Relaxed structures: BaZr0.25Hf0.75O3/La0.5Bi0.5Ga0.25Lu0.75O3 on BaZr0.25Hf0.75O3(001)

Each layer is strained to the substrate's lattice, and an alloy is one ordered cell. In a superlattice, the layers' middles were held while the interfaces relaxed.

Bulk La0.5Bi0.5Ga0.25Lu0.75O3, strained in its (001) plane, started from a⁻a⁻c⁺ tilts (La0.5Bi0.5Ga0.25Lu0.75O3), relaxed in r2SCAN:
{"group": "P-1", "cell": {"a": 5.917, "b": 5.917, "c": 8.075, "alpha": 90.33, "beta": 90.39, "gamma": 90.0}, "sites": [["Bi", "2i", 0.0103, 0.5298, 0.7635], ["Ga", "1a", 0, 0, 0], ["La", "2i", 0.4991, 0.04, 0.7532], ["Lu", "1b", 0, 0, 0.5], ["Lu", "1e", 0.5, 0.5, 0], ["Lu", "1h", 0.5, 0.5, 0.5], ["O", "2i", 0.0997, 0.0345, 0.2323], ["O", "2i", 0.1821, 0.2976, 0.9449], ["O", "2i", 0.1924, 0.3093, 0.5744], ["O", "2i", 0.2991, 0.8132, 0.9501], ["O", "2i", 0.3245, 0.8228, 0.5445], ["O", "2i", 0.3683, 0.5415, 0.2483]]}

Bulk La0.5Bi0.5Ga0.25Lu0.75O3, strained in its (001) plane, started from a⁻a⁻c⁻ tilts (La0.5Bi0.5Ga0.25Lu0.75O3), relaxed in r2SCAN:
{"group": "P-1", "cell": {"a": 5.917, "b": 5.917, "c": 8.254, "alpha": 90.4, "beta": 91.12, "gamma": 90.0}, "sites": [["Bi", "2i", 0.425, 0.9927, 0.233], ["Ga", "1a", 0, 0, 0], ["La", "2i", 0.0281, 0.4825, 0.2463], ["Lu", "1b", 0, 0, 0.5], ["Lu", "1e", 0.5, 0.5, 0], ["Lu", "1h", 0.5, 0.5, 0.5], ["O", "2i", 0.0507, 0.9095, 0.235], ["O", "2i", 0.1763, 0.677, 0.5436], ["O", "2i", 0.2014, 0.723, 0.9491], ["O", "2i", 0.2616, 0.2118, 0.0444], ["O", "2i", 0.2991, 0.1978, 0.4342], ["O", "2i", 0.4502, 0.5995, 0.2493]]}

A superlattice of the two layers (11 Ba, 6 Bi, 3 Ga, 8 Hf, 7 La, 10 Lu, 72 O and 3 Zr atoms), relaxed in r2SCAN:
120
Lattice="5.917 0 0 0 5.917 0 0.1855 -0.5266 49.8328" pbc="T T T"
Zr 5.868 0.07 0.034
Lu 2.967 2.914 -0.001
O 4.749 1.707 0.097
O 4.284 4.676 0.281
O 0.216 0.021 2.102
Ba 2.961 0.032 2.166
O 2.734 2.93 2.157
Ba 5.877 3.036 2.159
O 4.426 1.488 4.126
O 4.447 4.449 4.119
Hf 5.929 0.03 4.209
Hf 2.931 2.978 4.197
O 1.449 1.516 4.322
O 1.49 4.482 4.283
Ba 2.962 0.009 6.294
O 5.854 0 6.274
O 3.007 2.972 6.291
Ba 5.905 2.973 6.293
Zr 5.917 0 8.368
O 1.485 1.484 8.368
O 4.433 1.485 8.368
Hf 2.959 2.958 8.368
O 1.484 4.432 8.368
O 4.432 4.433 8.368
Ba 2.958 0 10.464
O 5.917 0 10.47
O 2.958 2.958 10.462
Ba 5.917 2.958 10.464
Hf 5.917 0 12.552
O 1.479 1.48 12.553
O 4.437 1.479 12.552
Hf 2.959 2.958 12.552
O 1.48 4.438 12.553
O 4.438 4.437 12.552
Ba 2.959 0 14.641
O 5.917 0 14.635
O 2.959 2.958 14.643
Ba 5.917 2.958 14.641
O 1.476 1.496 16.683
Hf 2.949 2.957 16.741
O 1.496 4.442 16.702
Zr 5.935 0.003 16.754
O 4.428 1.478 16.791
O 4.446 4.42 16.804
Ba 2.97 -0.007 18.849
O 2.816 2.94 18.838
Ba 5.918 2.958 18.822
O 0.155 0.028 18.867
O 4.446 4.461 20.73
O 4.49 1.504 20.819
Hf 3 2.93 20.931
Hf 5.912 -0.024 20.973
O 1.52 4.459 21.127
O 1.573 1.408 21.17
O 3.273 3.182 22.934
O 5.511 -0.024 23.021
La 2.976 -0.203 23.106
Ba 5.978 2.865 23.05
O 1.747 1.175 24.583
O 1.396 4.419 24.808
Ga 5.996 -0.1 24.977
Lu 2.988 2.964 25.066
O 4.291 4.787 25.267
O 4.767 1.586 25.362
La 3.066 0.086 27.018
O 0.552 0.242 26.976
Bi 6.001 2.415 27
O 2.43 2.52 27.102
O 4.777 1.637 28.649
O 4.039 4.733 28.743
Lu 5.942 -0.146 29.165
Lu 3.001 2.821 29.181
O 1.938 0.902 29.544
O 1.212 4.001 29.731
La 2.887 -0.328 31.277
O 3.596 3.093 31.256
Bi 5.926 3.236 31.399
O 5.431 5.444 31.369
O 1.707 0.997 32.908
O 1.322 4.174 32.961
Ga 5.988 -0.203 33.328
Lu 3.03 2.756 33.328
O 4.737 1.338 33.695
O 4.353 4.515 33.748
O 0.62 0.059 35.267
Bi 6.045 2.274 35.251
La 3.148 -0.077 35.361
O 2.455 2.421 35.385
O 4.843 1.497 36.912
O 4.103 4.597 37.095
Lu 6.017 -0.284 37.454
Lu 3.058 2.675 37.454
O 2.013 0.752 37.814
O 1.274 3.853 37.997
O 3.662 2.929 39.523
La 2.969 5.426 39.548
O 5.497 5.29 39.641
Bi 5.989 3.075 39.658
O 1.756 0.838 41.131
O 1.387 4.012 41.208
Ga 6.048 -0.365 41.56
Lu 3.083 2.582 41.565
O 4.786 1.164 41.931
O 4.412 4.335 41.983
O 0.679 -0.116 43.476
Bi 0.177 2.104 43.488
La 3.203 -0.267 43.574
O 2.498 2.219 43.611
O 4.902 1.299 45.14
O 4.155 4.391 45.29
Lu 6.085 5.414 45.633
Lu 3.103 2.467 45.668
O 2.067 0.55 46.055
O 1.327 3.642 46.175
O 3.706 2.771 47.732
La 3.06 5.184 47.738
Bi 6.005 2.826 47.836
O 5.556 5.087 47.772
O 1.409 3.712 49.409
O 1.954 0.557 49.5
